Relaxed structures from a DFT study of these cases:
- an O vacancy with added N near the interface of amorphous Al2O3 on amorphous InGa3Zn2O8
- an O vacancy near the interface of amorphous Al2O3 on amorphous InGa3Zn2O8

They can include metastable forms and reference structures, such as a clean host or a free molecule. Learned potentials proposed many of the starting structures, and made any amorphous part.

A periodic cell (Al52Ga30In10NO157Zn20, charge +1), relaxed in r2SCAN:
270
Lattice="11 0 0 0 11 0 0 0 25.3497" pbc="T T T"
Ga 8.393 3.857 0.21
O 7.896 9.371 0.247
O 0.345 9.902 0.303
In 2.558 3.897 0.426
Zn 7.518 0.305 0.631
Zn 3.659 0.631 0.676
O 5.619 7.205 0.729
Ga 5.591 5.243 0.941
Ga 9.636 9.086 0.916
Ga 3.519 7.341 1.027
O 9.004 5.415 1.12
O 5.848 3.165 1.219
O 3.733 5.448 1.203
In 0.016 6.184 1.187
O 1.577 7.709 1.213
O 9.03 2.757 1.581
Zn 10.969 2.885 1.65
O 3.052 2.268 1.657
O 0.454 1.01 1.758
O 3.399 10.063 1.767
Zn 1.542 9.672 1.893
O 6.33 0.311 2.167
O 9.077 10.517 2.159
O 0.843 4.479 2.289
O 9.918 7.766 2.296
Ga 6.076 2.046 2.62
Zn 8.354 6.314 2.74
O 6.074 5.483 2.778
O 4.021 7.777 2.853
Ga 10.396 0.367 3.122
O 7.346 7.932 3.099
Zn 8.741 3.528 3.267
Ga 2.85 1.95 3.424
Ga 5.715 7.235 3.406
In 7.388 9.96 3.408
Ga 3.969 9.824 3.501
O 0.484 9.826 3.598
Zn 4.764 4.503 3.747
O 4.67 2.49 3.857
O 0.997 6.739 3.927
Ga 10.749 8.098 3.907
O 7.28 2.372 4
Ga 1.32 4.832 4.027
O 2.953 0.308 4.152
O 10.005 1.779 4.274
O 8.79 5.115 4.252
Zn 2.812 7.192 4.358
O 5.56 9.745 4.412
O 1.797 2.947 4.523
O 3.18 5.238 4.673
O 8.592 10.609 5.021
O 3.167 8.888 5.144
Zn 1.739 10.254 5.153
Ga 8.309 1.434 5.274
O 5.46 7.177 5.287
O 5.855 4.289 5.519
Ga 5.497 2.445 5.571
O 10.079 8.034 5.583
Zn 10.734 2.895 5.751
O 0.55 4.689 5.757
In 7.854 4.8 6.118
Ga 4.95 8.859 6.057
Zn 4.681 5.766 6.215
O 6.684 1.251 6.322
Zn 10.788 6.349 6.438
O 8.852 2.808 6.49
In 2.412 3.83 6.485
O 4.031 2.468 6.741
In 8.966 9.392 6.698
O 0.624 10.299 6.665
O 4.662 10.47 7.062
O 6.941 9.019 7.2
O 9.155 5.872 7.271
O 0.912 2.525 7.413
O 1.327 7.056 7.432
Ga 6.45 10.809 7.635
Zn 1.408 0.668 7.683
O 3.599 5.16 7.662
Ga 0.84 8.76 7.73
O 4.389 7.973 7.817
O 8.479 0.159 8.129
N 6.724 4.373 8.188
Ga 4.33 1.822 8.428
In 7.836 2.395 8.423
O 10.106 8.925 8.443
Ga 3.873 9.768 8.641
Zn 2.838 6.868 8.714
O 3.01 0.654 8.815
O 6.024 1.252 8.846
Ga 4.989 4.707 8.916
O 2.095 9.302 8.935
In 6.158 7.771 9.031
Zn 9.124 5.326 9.09
O 7.175 5.471 9.132
Ga 0.242 2.796 9.163
O 9.513 3.359 9.442
O 0.116 0.908 9.564
O 5.492 9.767 9.647
O 4.27 3.189 9.69
Ga 9.43 0.036 9.788
O 1.492 3.991 9.809
O 4.687 6.263 9.891
Ga 9.554 8.088 9.987
O 7.799 7.756 10.203
O 10.2 6.416 10.284
Zn 1.775 10.979 10.278
O 8.131 1.167 10.563
Zn 6.218 0.319 10.661
O 2.226 6.93 10.745
Ga 2.878 3.298 10.882
O 9.856 9.641 11.025
In 0.748 5.462 11.244
O 2.922 9.855 11.313
O 2.264 1.674 11.454
In 9.099 2.691 11.704
Ga 4.202 6.418 11.719
Zn 7.701 6.355 11.655
O 10.921 3.635 12.047
O 3.405 4.656 12.035
Ga 2.139 8.377 11.974
O 5.201 1.119 12.092
O 8.12 4.54 12.115
O 5.917 7.005 12.263
Zn 3.592 0.197 12.528
O 10.197 1.107 12.808
Ga 0.984 1.48 12.819
Ga 9.771 9.152 12.878
O 3.413 7.529 13.045
O 8.423 7.879 12.969
O 0.548 8.351 12.994
O 0.678 5.683 13.33
Ga 6.117 1.938 13.427
O 1.9 0.019 13.516
Ga 6.639 8.275 13.473
O 7.963 2.178 13.608
O 5.931 3.751 13.663
O 6.506 10.082 13.737
Zn 4.053 4.183 13.764
Al 7.78 4.16 13.816
Al 0.131 4.096 13.851
O 1.34 2.791 13.996
Al 0.693 7.11 14.304
O 9.695 10.072 14.462
Ga 9.393 0.987 14.587
O 9.496 4.062 14.568
O 7.464 5.662 14.777
Al 3.724 7.551 14.867
O 4.167 5.743 15.019
O 5.48 1.404 15.124
O 5.747 7.649 15.065
O 3.385 9.357 15.116
Al 2.01 10.499 15.171
O 2.068 6.876 15.327
O 10.316 7.325 15.336
Al 6.444 10.878 15.287
O 3.274 3.466 15.507
Al 5.85 5.828 15.618
Al 8.751 6.543 15.717
Al 1.487 2.546 15.793
O 0.812 4.327 15.816
O 8.031 0.424 15.891
O 10.536 1.947 15.854
Al 2.509 5.178 15.853
O 2.311 0.992 16.041
Al 9.954 9.035 15.968
O 8.271 8.265 16.097
O 0.688 9.683 16.054
Al 4.783 2.745 16.174
Al 9.826 3.609 16.363
O 5.826 4.167 16.475
O 5.757 9.842 16.51
Al 6.606 8.255 16.732
Al 4.095 9.406 16.758
O 8.133 2.911 16.946
O 9.019 5.226 16.912
O 4.089 7.684 17.007
O 6.713 6.415 17.167
Al 7.353 4.462 17.354
Al 8.02 1.249 17.468
O 2.63 5.329 17.598
O 4.367 1.993 17.674
O 2.939 10.243 17.663
O 1.607 2.614 17.756
Al 1.19 9.658 17.785
Al 2.745 1.073 17.917
Al 2.925 7.002 18.145
O 10.261 9.157 18.114
O 10.387 3.514 18.181
O 1.474 7.994 18.248
O 6.601 0.653 18.33
Al 1.275 4.369 18.365
O 9.432 0.859 18.47
Al 10.993 1.85 18.533
O 6.916 8.578 18.461
O 0.969 0.258 18.581
O 0.206 5.765 18.599
Al 9.542 5.096 18.946
Al 7.329 6.878 18.924
Al 10.83 7.473 18.965
O 7.59 4.818 19.075
O 9.075 6.904 19.079
Al 5.212 1.598 19.217
Al 9.545 10.297 19.346
Al 6.463 10.102 19.386
O 4.808 9.388 19.649
O 3.468 0.98 19.682
O 3.552 6.824 19.766
O 6.057 2.944 20.131
O 1.997 4.266 20.067
O 6.055 6.476 20.098
O 0.562 1.941 20.245
O 8.052 10.112 20.224
Al 1.084 0.192 20.474
Al 6.246 4.733 20.523
O 5.799 0.496 20.627
Al 5 7.865 20.632
O 2.195 9.771 20.593
O 9.875 4.732 20.668
O 0.268 7.531 20.689
Al 3.87 10.508 20.673
Al 3.045 5.522 20.821
O 10.533 10.37 20.777
Al 1.424 3.05 21.243
O 4.472 4.633 21.399
Al 6.674 1.845 21.473
Al 0.138 5.85 21.53
Al 1.828 8.172 21.53
O 6.342 8.62 21.618
O 1.894 6.273 21.921
O 3.69 8.206 21.89
Al 7.72 9.585 21.887
O 8.36 2.357 21.953
O 7.293 4.893 22.031
Al 8.978 4.217 22.134
O 1.115 0.441 22.276
O 2.796 2.473 22.267
O 0.515 3.999 22.378
O 4.021 10.943 22.484
Al 10.739 10.196 22.591
Al 4.242 3.418 22.669
O 9.21 9.066 22.718
O 5.729 2.473 22.847
O 9.887 6.034 22.785
O 7.228 0.113 22.852
Al 2.595 0.841 23.045
O 0.94 8.858 23.044
Al 8.572 1.383 23.447
Al 6.685 5.779 23.447
O 5.11 6.399 23.457
Al 9.353 7.484 23.548
Al 4.319 7.921 23.484
Al 5.495 10.809 23.503
O 10.061 0.48 23.892
O 9.358 3.738 23.927
Al 0.123 3.971 24.053
O 7.686 7.122 24.059
O 5.488 9.157 24.15
O 4.145 3.5 24.437
O 2.209 0.547 24.706
O 3.007 8.025 24.659
Al 5.79 2.603 24.766
O 6.725 4.583 24.831
Al 1.189 8.403 24.781
O 5.236 0.856 24.905
O 7.616 1.937 24.851
O 1.023 5.167 24.972
O 10.39 7.719 24.981
O 0.611 2.602 25.07
Al 6.674 8.206 25.071
Al 0.5 0.754 25.23

A periodic cell (Al52Ga30In10NO157Zn20, charge -1), relaxed in r2SCAN:
270
Lattice="11 0 0 0 11 0 0 0 25.3497" pbc="T T T"
Ga 8.365 3.883 0.193
O 7.851 9.375 0.211
O 0.274 9.878 0.245
In 2.519 3.906 0.422
Zn 7.551 0.34 0.724
Zn 3.594 0.688 0.696
O 5.602 7.184 0.697
Ga 9.571 9.074 0.907
Ga 5.551 5.244 0.973
Ga 3.43 7.332 1.012
O 5.783 3.202 1.208
O 8.917 5.435 1.151
O 3.687 5.461 1.153
In 10.952 6.179 1.25
O 1.497 7.706 1.184
O 9.046 2.773 1.512
Zn 10.987 2.836 1.644
O 0.386 0.952 1.693
O 2.98 2.304 1.69
O 3.288 10.093 1.711
Zn 1.438 9.684 1.87
O 8.97 10.535 2.113
O 6.277 0.379 2.211
O 0.761 4.455 2.307
O 9.836 7.786 2.312
Ga 6.037 2.131 2.647
O 6.009 5.546 2.805
Zn 8.249 6.378 2.759
O 3.908 7.811 2.779
Ga 10.306 0.359 3.08
Zn 8.815 3.64 3.175
O 7.242 7.981 3.157
Ga 5.587 7.313 3.409
Ga 3.81 9.84 3.445
Ga 2.828 2.031 3.482
In 7.271 10.004 3.478
O 0.372 9.827 3.566
O 7.345 2.526 3.874
O 4.648 2.573 3.892
Zn 4.75 4.641 3.915
O 0.935 6.734 3.865
Ga 10.685 8.077 3.95
O 2.853 0.347 4.111
Ga 1.228 4.819 4.055
O 10.034 1.831 4.162
O 8.831 5.195 4.228
Zn 2.799 7.109 4.393
O 5.391 9.692 4.38
O 1.697 2.915 4.588
O 3.044 5.162 4.616
O 8.624 10.685 4.933
O 2.888 8.935 5.021
Ga 8.328 1.53 5.123
Zn 1.564 10.383 5.12
O 4.961 7.168 5.18
Ga 5.442 2.561 5.623
O 5.925 4.348 5.558
O 10.011 8.044 5.629
Zn 10.835 2.826 5.769
O 0.512 4.717 5.799
O 6.634 1.244 6.035
Ga 4.538 8.853 5.985
In 7.961 4.758 6.09
O 8.911 2.781 6.391
In 2.441 3.976 6.534
Zn 10.784 6.385 6.537
Zn 5.105 5.874 6.616
In 9.113 9.633 6.737
O 0.522 10.317 6.689
O 4.014 2.509 6.776
O 4.487 10.497 6.946
O 7.086 9.34 7.275
Ga 6.253 10.936 7.292
O 6.723 6.578 7.404
O 1.383 7.077 7.416
O 0.981 2.506 7.452
O 9.334 5.598 7.464
O 3.66 5.181 7.711
Zn 1.42 0.616 7.802
O 4.169 8.128 7.775
Ga 0.859 8.75 7.752
O 8.914 0.34 8.119
In 8.046 2.329 8.44
N 7.003 4.12 8.421
O 10.114 8.754 8.434
Ga 4.401 1.956 8.488
Ga 7.938 5.721 8.633
O 6.089 1.188 8.676
Zn 2.914 6.746 8.724
Ga 3.801 9.876 8.651
In 6.085 8.004 8.818
O 3.101 0.745 8.885
O 1.982 9.548 8.915
Zn 5.277 4.717 9.054
Ga 0.335 2.795 9.198
O 9.628 3.159 9.592
O 0.26 0.905 9.719
O 5.364 9.765 9.716
Ga 9.552 0.066 9.849
O 4.432 3.157 9.837
O 1.583 4.011 9.837
O 7.834 7.234 9.806
O 4.806 6.451 9.913
Ga 9.569 7.969 9.972
Zn 1.878 0.063 10.391
Zn 6.246 0.323 10.548
O 8.133 1.026 10.639
O 2.026 6.979 10.59
Ga 2.999 3.369 10.895
O 10 6.476 10.852
O 9.76 9.558 10.997
In 0.706 5.449 11.186
O 2.947 9.837 11.356
O 2.394 1.766 11.575
In 9.131 2.637 11.645
Ga 4.535 6.412 11.732
Zn 8.104 6.298 11.787
Ga 2.207 8.288 11.889
O 10.978 3.577 12.029
O 3.553 4.74 12.039
O 5.29 1.036 12.097
O 8.161 4.421 12.191
O 6.206 6.912 12.344
Zn 3.647 0.188 12.543
O 10.267 1.1 12.83
Ga 1.044 1.553 12.845
O 3.56 7.498 12.947
Ga 9.896 9.14 12.852
O 8.549 7.879 13.006
O 0.666 8.36 13.033
O 0.697 5.652 13.341
Ga 6.182 1.859 13.428
O 1.947 0.076 13.54
Ga 6.775 8.246 13.522
O 8.022 2.117 13.686
O 5.975 3.666 13.735
Al 0.088 4.077 13.739
Zn 4.109 4.166 13.753
O 6.593 10.039 13.786
Al 7.818 4.067 13.876
O 1.298 2.849 14.095
Al 0.734 7.083 14.301
O 9.744 10.045 14.453
Ga 9.442 0.957 14.595
O 9.562 4.047 14.625
O 7.519 5.604 14.814
Al 3.785 7.52 14.782
O 4.232 5.723 15.017
O 5.529 1.352 15.143
O 5.795 7.62 15.075
O 3.407 9.312 15.096
Al 2.037 10.482 15.162
O 2.14 6.836 15.282
Al 6.505 10.844 15.32
O 10.369 7.29 15.363
O 3.321 3.447 15.505
Al 5.899 5.799 15.633
Al 8.803 6.5 15.743
O 8.096 0.362 15.934
O 10.566 1.91 15.913
Al 1.498 2.527 15.857
Al 2.591 5.156 15.881
Al 9.982 9.01 15.956
O 2.337 0.97 16.055
O 0.898 4.301 16.122
O 8.3 8.223 16.097
O 0.718 9.662 16.057
Al 4.827 2.71 16.162
Al 9.876 3.576 16.407
O 5.854 4.14 16.501
O 5.783 9.813 16.524
Al 6.623 8.221 16.742
Al 4.119 9.372 16.737
O 8.157 2.879 16.955
O 9.048 5.191 16.95
O 4.16 7.67 17.049
O 6.746 6.387 17.184
Al 7.379 4.428 17.372
Al 8.056 1.218 17.485
O 2.729 5.333 17.626
O 4.396 1.964 17.666
O 2.967 10.21 17.652
O 1.639 2.545 17.812
Al 1.216 9.63 17.785
Al 2.776 1.038 17.924
O 10.278 9.121 18.114
O 10.393 3.469 18.222
Al 1.27 4.364 18.224
Al 2.978 7.002 18.163
O 1.503 7.967 18.239
O 6.625 0.626 18.335
O 9.452 0.824 18.5
O 6.947 8.556 18.468
O 0.984 0.211 18.601
Al 0.019 1.814 18.557
O 0.208 5.75 18.564
Al 7.343 6.853 18.938
Al 9.562 5.068 18.954
Al 10.848 7.445 18.952
O 7.599 4.788 19.092
O 9.087 6.878 19.1
Al 5.229 1.567 19.211
Al 6.474 10.076 19.386
Al 9.55 10.252 19.351
O 3.497 0.942 19.674
O 4.825 9.36 19.663
O 3.554 6.829 19.802
O 1.957 4.269 20.028
O 6.056 2.92 20.125
O 6.05 6.452 20.089
O 8.055 10.088 20.237
O 0.555 1.894 20.275
Al 1.077 0.151 20.489
Al 6.233 4.709 20.515
O 5.812 0.472 20.626
O 2.199 9.746 20.589
O 9.88 4.702 20.674
O 0.288 7.495 20.672
Al 5 7.839 20.654
Al 3.877 10.477 20.683
Al 3.022 5.492 20.797
O 10.533 10.318 20.781
Al 1.405 3.059 21.213
O 4.451 4.598 21.369
Al 6.655 1.829 21.479
Al 0.145 5.825 21.534
Al 1.83 8.148 21.53
O 6.351 8.576 21.626
O 1.904 6.253 21.928
O 3.685 8.228 21.898
Al 7.699 9.574 21.899
O 8.334 2.344 21.964
O 7.269 4.882 22.025
Al 8.954 4.216 22.133
O 2.77 2.451 22.233
O 1.105 0.383 22.289
O 0.53 4.006 22.384
O 4.014 10.945 22.484
Al 10.718 10.163 22.595
Al 4.209 3.398 22.652
O 9.187 9.052 22.724
O 5.702 2.465 22.84
O 9.866 6.033 22.759
O 7.193 0.097 22.862
Al 2.577 0.832 23.041
O 0.903 8.808 23.032
Al 6.644 5.765 23.439
O 5.07 6.384 23.402
Al 8.525 1.359 23.457
Al 9.318 7.465 23.543
Al 4.285 7.907 23.494
Al 5.462 10.811 23.54
O 10.027 0.476 23.865
O 9.336 3.759 23.915
O 7.648 7.107 24.038
Al 0.102 3.971 24.054
O 5.448 9.148 24.149
O 4.093 3.488 24.414
O 2.954 8.001 24.643
O 2.177 0.541 24.695
Al 5.753 2.613 24.769
O 6.686 4.572 24.812
Al 1.125 8.364 24.776
O 5.173 0.876 24.915
O 7.573 1.924 24.854
O 0.599 2.589 25.035
O 0.958 5.171 25.002
O 10.327 7.684 24.986
Al 6.646 8.198 25.06
Al 0.458 0.737 25.192

A periodic cell (Al52Ga30In10NO157Zn20, charge +3), relaxed in r2SCAN:
270
Lattice="11 0 0 0 11 0 0 0 25.3497" pbc="T T T"
Ga 8.414 3.799 0.153
O 7.827 9.373 0.296
O 0.371 9.892 0.305
In 2.562 3.845 0.363
Zn 7.254 0.285 0.56
Zn 3.678 0.649 0.712
O 5.616 7.145 0.746
Ga 9.618 9.117 0.894
Ga 5.683 5.224 0.955
O 8.986 5.378 1.084
Ga 3.52 7.301 1.06
O 5.865 3.204 1.214
In -0.001 6.179 1.169
O 1.584 7.68 1.245
O 3.753 5.343 1.337
O 9.088 2.715 1.52
Zn 0.027 2.883 1.626
O 0.494 1.009 1.74
O 3.103 2.318 1.726
O 3.41 10.089 1.822
Zn 1.558 9.641 1.894
O 9.093 10.471 2.186
O 6.351 0.452 2.283
O 0.791 4.506 2.332
O 9.909 7.77 2.277
Zn 8.352 6.394 2.614
Ga 6.091 2.2 2.696
O 6.015 5.431 2.875
O 4.008 7.734 2.874
Ga 10.412 0.361 3.074
Zn 8.835 3.586 3.13
O 7.312 7.921 3.114
Zn 4.248 4.624 3.211
In 7.376 9.958 3.377
Ga 2.872 1.997 3.497
Ga 5.7 7.198 3.466
Ga 3.981 9.871 3.546
O 0.493 9.824 3.605
O 4.672 2.728 3.914
Ga 10.694 8.122 3.907
O 0.948 6.774 4.011
O 7.297 2.631 4.066
Ga 1.176 4.882 4.08
O 8.992 5.192 4.083
O 3.003 0.369 4.229
O 9.993 1.772 4.221
Zn 2.765 7.23 4.372
O 5.569 9.734 4.437
O 1.731 2.966 4.555
O 3.128 5.255 4.698
O 8.534 10.642 5.01
Zn 1.728 10.287 5.141
Ga 8.301 1.474 5.194
O 3.152 8.919 5.153
O 5.431 7.194 5.334
Ga 5.549 2.649 5.599
O 9.957 8.016 5.566
Zn 10.825 2.772 5.706
O 0.455 4.688 5.816
In 8.102 4.784 5.86
Zn 4.679 5.697 6.115
Ga 4.91 8.87 6.085
O 6.672 1.306 6.244
O 6.108 4.34 6.179
O 8.902 2.81 6.457
In 2.364 3.865 6.495
Zn 10.707 6.384 6.459
O 0.564 10.322 6.626
O 4.038 2.568 6.732
In 8.901 9.417 6.671
O 4.597 10.515 7.06
O 6.87 9.083 7.228
O 9.025 5.856 7.32
O 0.937 2.499 7.415
O 1.239 7.101 7.416
Ga 6.388 10.888 7.502
O 3.532 5.251 7.636
Zn 1.396 0.632 7.687
Ga 0.759 8.808 7.711
O 4.317 8.055 7.897
O 8.509 0.156 8.081
In 7.983 2.242 8.349
Ga 4.315 1.817 8.375
O 10.031 8.95 8.435
Zn 2.744 6.998 8.687
Ga 3.813 9.837 8.67
O 2.993 0.674 8.822
O 6.037 1.29 8.774
N 6.666 4.14 8.777
Ga 4.732 4.736 8.948
O 2.017 9.341 8.919
Zn 9.353 5.254 9.073
In 6.07 7.966 9.135
Ga 0.299 2.754 9.181
O 9.563 3.316 9.382
O 7.291 4.957 9.431
O 0.118 0.87 9.55
O 4.207 3.151 9.677
O 5.412 9.859 9.732
O 1.521 3.975 9.812
Ga 9.444 10.983 9.76
O 4.861 6.263 9.915
O 7.824 7.404 9.964
Ga 9.524 8.035 9.959
O 10.338 6.428 10.209
Zn 1.755 10.977 10.308
O 8.156 1.176 10.499
Zn 6.217 0.428 10.638
O 2.33 6.933 10.72
Ga 2.864 3.248 10.934
O 9.754 9.586 10.998
In 0.824 5.458 11.263
O 2.937 9.843 11.284
O 2.232 1.634 11.463
In 9.115 2.669 11.715
Ga 4.194 6.448 11.711
Zn 7.669 6.373 11.73
O 10.915 3.651 12.026
O 3.412 4.659 12.012
Ga 2.151 8.389 11.987
O 5.176 1.167 12.076
O 8.117 4.544 12.08
O 5.898 7.116 12.21
Zn 3.621 0.157 12.536
O 10.198 1.073 12.788
Ga 0.986 1.42 12.858
O 8.377 7.918 12.892
O 0.533 8.323 12.949
Ga 9.766 9.146 12.875
O 3.397 7.525 13.06
O 0.717 5.669 13.326
Ga 6.109 1.948 13.429
Ga 6.61 8.33 13.483
O 1.917 10.961 13.512
O 7.962 2.173 13.575
O 5.94 3.768 13.63
O 6.481 10.132 13.732
Al 0.139 4.087 13.849
Zn 4.063 4.198 13.761
Al 7.785 4.164 13.799
O 1.345 2.772 13.977
Al 0.698 7.104 14.297
O 9.494 4.052 14.541
O 9.697 10.061 14.452
Ga 9.387 0.977 14.588
O 7.469 5.679 14.742
Al 3.722 7.553 14.891
O 4.173 5.75 15.011
O 5.477 1.426 15.122
O 5.752 7.66 15.056
O 3.402 9.357 15.119
Al 2.024 10.486 15.189
O 2.063 6.879 15.332
O 10.302 7.322 15.298
Al 6.435 10.9 15.3
O 3.273 3.472 15.493
Al 5.859 5.834 15.609
Al 8.742 6.543 15.721
O 10.536 1.942 15.828
Al 1.49 2.542 15.786
O 0.807 4.319 15.786
Al 2.504 5.177 15.846
O 8.033 0.426 15.885
O 2.316 0.992 16.03
Al 9.961 9.029 15.968
O 8.276 8.273 16.084
O 0.692 9.671 16.052
Al 4.777 2.757 16.179
Al 9.827 3.601 16.353
O 5.836 4.173 16.458
O 5.763 9.845 16.513
Al 6.618 8.263 16.73
Al 4.104 9.404 16.768
O 8.136 2.903 16.934
O 9.023 5.217 16.894
O 4.092 7.677 16.996
O 6.734 6.42 17.148
Al 7.36 4.452 17.347
Al 8.028 1.246 17.47
O 2.631 5.324 17.589
O 4.366 1.997 17.674
O 1.605 2.61 17.747
O 2.938 10.241 17.656
Al 1.188 9.65 17.79
Al 2.745 1.071 17.917
Al 2.932 6.994 18.143
O 10.267 9.15 18.115
O 10.386 3.504 18.174
O 6.605 0.652 18.328
O 1.481 7.987 18.253
Al 1.29 4.361 18.369
O 9.436 0.85 18.474
Al 10.994 1.845 18.542
O 6.928 8.579 18.457
O 0.974 0.254 18.585
O 0.217 5.752 18.609
Al 9.551 5.083 18.947
Al 7.341 6.878 18.917
Al 10.839 7.462 18.97
O 7.594 4.812 19.066
O 9.085 6.891 19.071
Al 5.213 1.595 19.213
Al 6.474 10.104 19.378
Al 9.549 10.286 19.352
O 3.477 0.974 19.681
O 4.825 9.382 19.657
O 3.571 6.819 19.76
O 6.058 2.943 20.128
O 2.029 4.253 20.057
O 6.076 6.481 20.102
O 8.054 10.093 20.232
O 0.572 1.934 20.253
Al 1.09 0.184 20.48
Al 6.257 4.733 20.508
O 5.809 0.491 20.63
Al 5.01 7.861 20.639
O 2.205 9.766 20.601
O 9.881 4.72 20.673
O 0.267 7.524 20.697
Al 3.88 10.504 20.672
Al 3.06 5.52 20.814
O 10.539 10.363 20.784
Al 1.452 3.044 21.232
O 4.49 4.637 21.402
Al 6.676 1.844 21.458
Al 0.15 5.838 21.532
Al 1.835 8.161 21.526
O 6.334 8.61 21.666
O 8.361 2.327 21.947
O 1.908 6.269 21.912
O 3.694 8.192 21.897
Al 7.728 9.566 21.894
O 7.304 4.877 22.021
Al 8.976 4.173 22.113
O 1.124 0.425 22.293
O 2.813 2.459 22.265
O 0.564 4.009 22.365
O 4.035 10.933 22.494
Al 4.255 3.407 22.649
Al 10.75 10.178 22.593
O 9.221 9.053 22.728
O 5.731 2.447 22.846
O 9.923 6.013 22.815
O 7.241 0.079 22.886
Al 2.608 0.831 23.045
O 0.956 8.842 23.056
Al 8.581 1.356 23.448
Al 6.699 5.772 23.426
O 5.122 6.385 23.489
Al 9.364 7.469 23.545
Al 4.311 7.896 23.489
Al 5.504 10.775 23.495
O 10.078 0.469 23.906
O 9.392 3.697 23.893
Al 0.144 3.989 24.027
O 7.695 7.111 24.067
O 5.456 9.139 24.189
O 4.164 3.486 24.429
O 2.256 0.566 24.724
Al 5.818 2.616 24.742
O 3.01 7.961 24.69
O 7.617 1.954 24.835
O 6.747 4.562 24.799
Al 1.194 8.383 24.786
O 5.307 0.821 24.95
O 1.046 5.166 24.984
O 10.381 7.724 24.994
O 0.666 2.614 25.05
Al 6.655 8.172 25.068
Al 0.523 0.744 25.212
